Relaxed point defects in Zr4CN3 (R-3m)

Each is one defect in a periodic cell, named by the atoms that it adds and removes. Nearby atoms may have rearranged, and its site needn't be the most stable one. Unless it was free, the lattice is the bulk crystal's, which may come from another functional.

Mg in place of one Zr atom (C9MgN27Zr35), relaxed in r2SCAN:
72
Lattice="9.8 0 0 -4.9 -8.4871 0 13.0667 7.5441 -10.6716" pbc="T T T"
C 8.166 -0.943 -10.668
C 11.432 -0.943 -10.666
C 14.702 -0.942 -10.67
C 9.8 1.885 -10.666
C 16.333 1.883 -10.664
C 11.436 4.716 -10.67
C 14.698 4.716 -10.664
C 17.966 4.714 -10.669
Zr 11.438 0.946 -9.351
Zr 14.693 0.946 -9.357
Zr 13.065 3.765 -9.357
Zr 6.543 -1.881 -9.322
Zr 9.792 -1.88 -9.33
Zr 8.168 0.934 -9.33
Zr 16.335 3.773 -9.335
Zr 19.601 3.771 -9.341
Zr 17.966 6.602 -9.341
N 4.898 -2.83 -7.956
N 11.434 -2.83 -7.957
N 13.067 0.006 -7.955
N 8.166 2.83 -7.957
N 11.439 2.826 -7.955
N 14.695 2.826 -7.959
N 8.167 -2.826 -7.939
N 6.536 -0.001 -7.939
N 9.798 -0.001 -7.938
Mg 8.167 -0.943 -6.689
Zr 3.269 -3.771 -6.636
Zr 6.542 -3.757 -6.645
Zr 9.791 -3.758 -6.643
Zr 4.917 -0.943 -6.645
Zr 11.417 -0.946 -6.647
Zr 6.541 1.871 -6.643
Zr 9.789 1.873 -6.647
Zr 13.07 1.888 -6.645
N 8.164 -4.71 -5.341
N 6.555 -1.874 -5.338
N 9.779 -1.87 -5.34
N 13.065 -1.882 -5.338
N 4.903 0.938 -5.341
N 8.17 0.917 -5.34
N 11.429 0.941 -5.341
N 9.803 3.769 -5.338
N 16.333 3.772 -5.34
Zr 3.264 -5.628 -4.017
Zr 1.658 -2.846 -4.017
Zr 4.873 -2.844 -4.019
Zr 8.168 -2.822 -4.041
Zr 6.54 -0.002 -4.041
Zr 9.788 -0.007 -4.041
Zr 13.07 0.005 -4.03
Zr 11.439 2.829 -4.03
Zr 14.695 2.826 -4.04
N 3.269 -3.771 -2.686
N 6.534 -3.763 -2.724
N 9.797 -3.761 -2.725
N 4.908 -0.947 -2.724
N 8.166 -0.943 -2.719
N 11.425 -0.946 -2.724
N 6.541 1.878 -2.725
N 9.793 1.88 -2.724
N 13.066 1.886 -2.713
Zr 3.271 -7.551 -1.32
Zr -3.266 -7.544 -1.322
Zr -0.006 -7.541 -1.329
Zr -1.634 -4.722 -1.329
Zr 1.635 -4.714 -1.333
Zr 4.898 -4.714 -1.325
Zr -0.004 -1.879 -1.32
Zr 3.267 -1.888 -1.325
Zr 6.538 -1.883 -1.323
C 0.001 -5.658 -0.005
